Relaxed structures: CrNi5C2N2

Hydrostatic pressure was applied to CrNi5C2N2. The atoms and the lattice relaxed at each pressure.

CrNi5C2N2 (Cm), relaxed in r2SCAN (VASP):
{"group": "Cm", "cell": {"a": 9.559, "b": 2.711, "c": 6.739, "beta": 94.8}, "sites": [["C", "2a", 0.2361, 0, 0.286], ["C", "2a", 0.2606, 0.5, 0.7203], ["Cr", "2a", 0.3428, 0, 0.5366], ["N", "2a", 0.0012, 0, 0.9847], ["N", "2a", 0.4855, 0.5, 0.522], ["Ni", "2a", 0.1171, 0, 0.7643], ["Ni", "2a", 0.1223, 0.5, 0.4426], ["Ni", "2a", 0.1506, 0.5, 0.0976], ["Ni", "2a", 0.3608, 0, 0.9113], ["Ni", "2a", 0.423, 0.5, 0.2345]]}

CrNi5C2N2 (Cm), at 1.5 GPa, relaxed in r2SCAN (VASP):
{"group": "Cm", "cell": {"a": 9.535, "b": 2.707, "c": 6.725, "beta": 94.71}, "sites": [["C", "2a", 0.2368, 0, 0.2855], ["C", "2a", 0.2608, 0.5, 0.7212], ["Cr", "2a", 0.3429, 0, 0.5371], ["N", "2a", 0.0015, 0, 0.9849], ["N", "2a", 0.4858, 0.5, 0.5222], ["Ni", "2a", 0.1169, 0, 0.764], ["Ni", "2a", 0.1224, 0.5, 0.4418], ["Ni", "2a", 0.1505, 0.5, 0.0967], ["Ni", "2a", 0.3606, 0, 0.912], ["Ni", "2a", 0.4219, 0.5, 0.2347]]}

CrNi5C2N2 (Cm), at 1.5 GPa, relaxed in PBEsol (VASP):
{"group": "Cm", "cell": {"a": 9.542, "b": 2.681, "c": 6.645, "beta": 94.38}, "sites": [["C", "2a", 0.2371, 0, 0.2841], ["C", "2a", 0.2614, 0.5, 0.7231], ["Cr", "2a", 0.3427, 0, 0.5372], ["N", "2a", 0.0003, 0, 0.9835], ["N", "2a", 0.4843, 0.5, 0.5245], ["Ni", "2a", 0.1163, 0, 0.7633], ["Ni", "2a", 0.1227, 0.5, 0.4407], ["Ni", "2a", 0.1547, 0.5, 0.0921], ["Ni", "2a", 0.3575, 0, 0.9161], ["Ni", "2a", 0.4229, 0.5, 0.2355]]}

CrNi5C2N2 (Cm), at 3 GPa, relaxed in r2SCAN (VASP):
{"group": "Cm", "cell": {"a": 9.513, "b": 2.702, "c": 6.711, "beta": 94.64}, "sites": [["C", "2a", 0.2373, 0, 0.2849], ["C", "2a", 0.2609, 0.5, 0.722], ["Cr", "2a", 0.3428, 0, 0.5375], ["N", "2a", 0.0017, 0, 0.9851], ["N", "2a", 0.4859, 0.5, 0.5224], ["Ni", "2a", 0.1168, 0, 0.7637], ["Ni", "2a", 0.1223, 0.5, 0.4412], ["Ni", "2a", 0.1506, 0.5, 0.0958], ["Ni", "2a", 0.3603, 0, 0.9127], ["Ni", "2a", 0.4215, 0.5, 0.2348]]}

CrNi5C2N2 (Cm), at 3 GPa, relaxed in PBEsol (VASP):
{"group": "Cm", "cell": {"a": 9.517, "b": 2.677, "c": 6.635, "beta": 94.28}, "sites": [["C", "2a", 0.2377, 0, 0.2836], ["C", "2a", 0.2617, 0.5, 0.724], ["Cr", "2a", 0.3428, 0, 0.5376], ["N", "2a", 0.0007, 0, 0.9839], ["N", "2a", 0.4846, 0.5, 0.5249], ["Ni", "2a", 0.1163, 0, 0.7629], ["Ni", "2a", 0.1226, 0.5, 0.4398], ["Ni", "2a", 0.1545, 0.5, 0.0912], ["Ni", "2a", 0.3575, 0, 0.9166], ["Ni", "2a", 0.4218, 0.5, 0.2356]]}

CrNi5C2N2 (Cm), at 6 GPa, relaxed in r2SCAN (VASP):
{"group": "Cm", "cell": {"a": 9.479, "b": 2.694, "c": 6.682, "beta": 94.48}, "sites": [["C", "2a", 0.238, 0, 0.284], ["C", "2a", 0.2611, 0.5, 0.7235], ["Cr", "2a", 0.3427, 0, 0.5382], ["N", "2a", 0.0018, 0, 0.9852], ["N", "2a", 0.4861, 0.5, 0.5229], ["Ni", "2a", 0.1165, 0, 0.7632], ["Ni", "2a", 0.1223, 0.5, 0.4399], ["Ni", "2a", 0.1509, 0.5, 0.094], ["Ni", "2a", 0.3597, 0, 0.9141], ["Ni", "2a", 0.4209, 0.5, 0.2352]]}

CrNi5C2N2 (Cm), at 6 GPa, relaxed in PBEsol (VASP):
{"group": "Cm", "cell": {"a": 9.482, "b": 2.669, "c": 6.611, "beta": 94.19}, "sites": [["C", "2a", 0.2382, 0, 0.2828], ["C", "2a", 0.2619, 0.5, 0.7252], ["Cr", "2a", 0.3425, 0, 0.5382], ["N", "2a", 0.001, 0, 0.9841], ["N", "2a", 0.4846, 0.5, 0.5251], ["Ni", "2a", 0.1161, 0, 0.7624], ["Ni", "2a", 0.1225, 0.5, 0.4387], ["Ni", "2a", 0.1545, 0.5, 0.0897], ["Ni", "2a", 0.3572, 0, 0.9177], ["Ni", "2a", 0.4215, 0.5, 0.2359]]}
